Relaxed crystal structures

LiV2Se4 (C2/m), relaxed in r2SCAN:
{"group": "C2/m", "cell": {"a": 14.013, "b": 3.498, "c": 6.23, "beta": 113.94}, "sites": [["Li", "2a", 0, 0, 0], ["V", "4i", 0.2529, 0, 0.2828], ["Se", "4i", 0.1248, 0, 0.4654], ["Se", "4i", 0.3554, 0, 0.0163]]}

LuTi2Se4 (C2/m), relaxed in r2SCAN:
{"group": "C2/m", "cell": {"a": 12.862, "b": 3.785, "c": 6.464, "beta": 98.36}, "sites": [["Lu", "2a", 0, 0, 0], ["Ti", "4i", 0.2528, 0, 0.7178], ["Se", "4i", 0.1235, 0, 0.3846], ["Se", "4i", 0.362, 0, 0.1128]]}

ScTi2Se4 (C2/m), relaxed in r2SCAN:
{"group": "C2/m", "cell": {"a": 12.551, "b": 3.702, "c": 6.432, "beta": 98.72}, "sites": [["Sc", "2a", 0, 0, 0], ["Ti", "4i", 0.2526, 0, 0.7157], ["Se", "4i", 0.1189, 0, 0.3817], ["Se", "4i", 0.3638, 0, 0.1112]]}

LuTi2Se4 (C2/m), relaxed in r2SCAN:
{"group": "C2/m", "cell": {"a": 14.193, "b": 3.763, "c": 6.492, "beta": 114.76}, "sites": [["Lu", "2a", 0, 0, 0], ["Ti", "4i", 0.2572, 0, 0.2982], ["Se", "4i", 0.1215, 0, 0.4641], ["Se", "4i", 0.3575, 0, 0.0141]]}

ScTi2Se4 (Cmmm), relaxed in r2SCAN:
{"group": "Cmmm", "cell": {"a": 7.598, "b": 10.382, "c": 3.791}, "sites": [["Sc", "2a", 0, 0, 0], ["Ti", "4f", 0.25, 0.25, 0.5], ["Se", "4h", 0.2519, 0, 0.5], ["Se", "4i", 0, 0.2579, 0]]}

BaTi2Se4 (P-1), relaxed in r2SCAN:
{"group": "P-1", "cell": {"a": 6.501, "b": 7.497, "c": 7.907, "alpha": 76.93, "beta": 82.11, "gamma": 89.96}, "sites": [["Ba", "2i", 0.1689, 0.2469, 0.0088], ["Ti", "2i", 0.262, 0.8627, 0.5001], ["Ti", "2i", 0.2837, 0.3724, 0.4959], ["Se", "2i", 0.0528, 0.5731, 0.6859], ["Se", "2i", 0.0545, 0.079, 0.6848], ["Se", "2i", 0.4415, 0.6702, 0.2928], ["Se", "2i", 0.4589, 0.1648, 0.3011]]}
